Relaxed crystal structures

ZnSb6O13 (R3), relaxed in r2SCAN:
{"group": "R3", "cell": {"a": 7.359, "c": 18.114}, "sites": [["Zn", "3a", 0, 0, 0.625], ["Sb", "9b", 0.2237, 0.3206, 0.9536], ["Sb", "9b", 0.1758, 0.3331, 0.4566], ["O", "3a", 0, 0, 0.9764], ["O", "9b", 0.3942, 0.2233, 0.898], ["O", "9b", 0.4834, 0.4121, 0.0187], ["O", "9b", 0.1945, 0.4084, 0.1007], ["O", "9b", 0.1202, 0.2536, 0.8178]]}

K3Sb3O8 (P-3m1), relaxed in r2SCAN:
{"group": "P-3m1", "cell": {"a": 6.03, "c": 7.664}, "sites": [["Sb", "1a", 0, 0, 0], ["K", "1b", 0, 0, 0.5], ["Sb", "2d", "1/3", "2/3", 0.2842], ["K", "2d", "1/3", "2/3", 0.846], ["O", "2d", "1/3", "2/3", 0.5246], ["O", "6i", 0.1678, 0.3356, 0.1796]]}

KSb5O12 (Cm), relaxed in r2SCAN:
{"group": "Im", "cell": {"a": 7.208, "b": 7.251, "c": 10.463, "beta": 91.42}, "sites": [["Sb", "2a", 0.3587, 0, 0.1447], ["K", "2a", 0.8972, 0, -0.0295], ["Sb", "2a", 0.2035, 0, 0.6472], ["Sb", "2a", 0.69, 0, 0.66], ["Sb", "4b", -0.0525, 0.247, 0.3993], ["O", "2a", -0.1185, 0, 0.3585], ["O", "2a", -0.0565, 0, 0.7101], ["O", "2a", 0.4905, 0, 0.9766], ["O", "2a", 0.4586, 0, 0.5705], ["O", "4b", 0.2607, 0.2356, 0.0488], ["O", "4b", 0.6441, 0.3036, 0.0264], ["O", "4b", 0.145, 0.2973, 0.2802], ["O", "4b", 0.7518, 0.3137, 0.2792]]}

KZnSb5O12 (R-3m), relaxed in r2SCAN:
{"group": "R-3m", "cell": {"a": 7.538, "c": 18.048}, "sites": [["K", "3a", 0, 0, 0], ["Zn", "3b", 0, 0, 0.5], ["Sb", "9e", 0.5, 0, 0], ["Sb", "6c", 0, 0, 0.2146], ["O", "18h", 0.8815, 0.763, 0.3014], ["O", "18h", 0.1415, 0.283, 0.4375]]}

KZnSb5O12 (C2/m), relaxed in r2SCAN:
{"group": "C2/m", "cell": {"a": 12.91, "b": 7.306, "c": 7.247, "beta": 122.55}, "sites": [["K", "2a", 0, 0, 0], ["Zn", "2b", 0, 0.5, 0], ["Sb", "2d", 0, 0.5, 0.5], ["Sb", "4f", 0.25, 0.25, 0.5], ["Sb", "4i", 0.2567, 0, 0.8934], ["O", "4i", 0.1821, 0, 0.4307], ["O", "4i", 0.4197, 0, 0.1726], ["O", "8j", 0.1108, 0.3044, 0.5268], ["O", "8j", 0.1568, 0.3138, 0.1777]]}
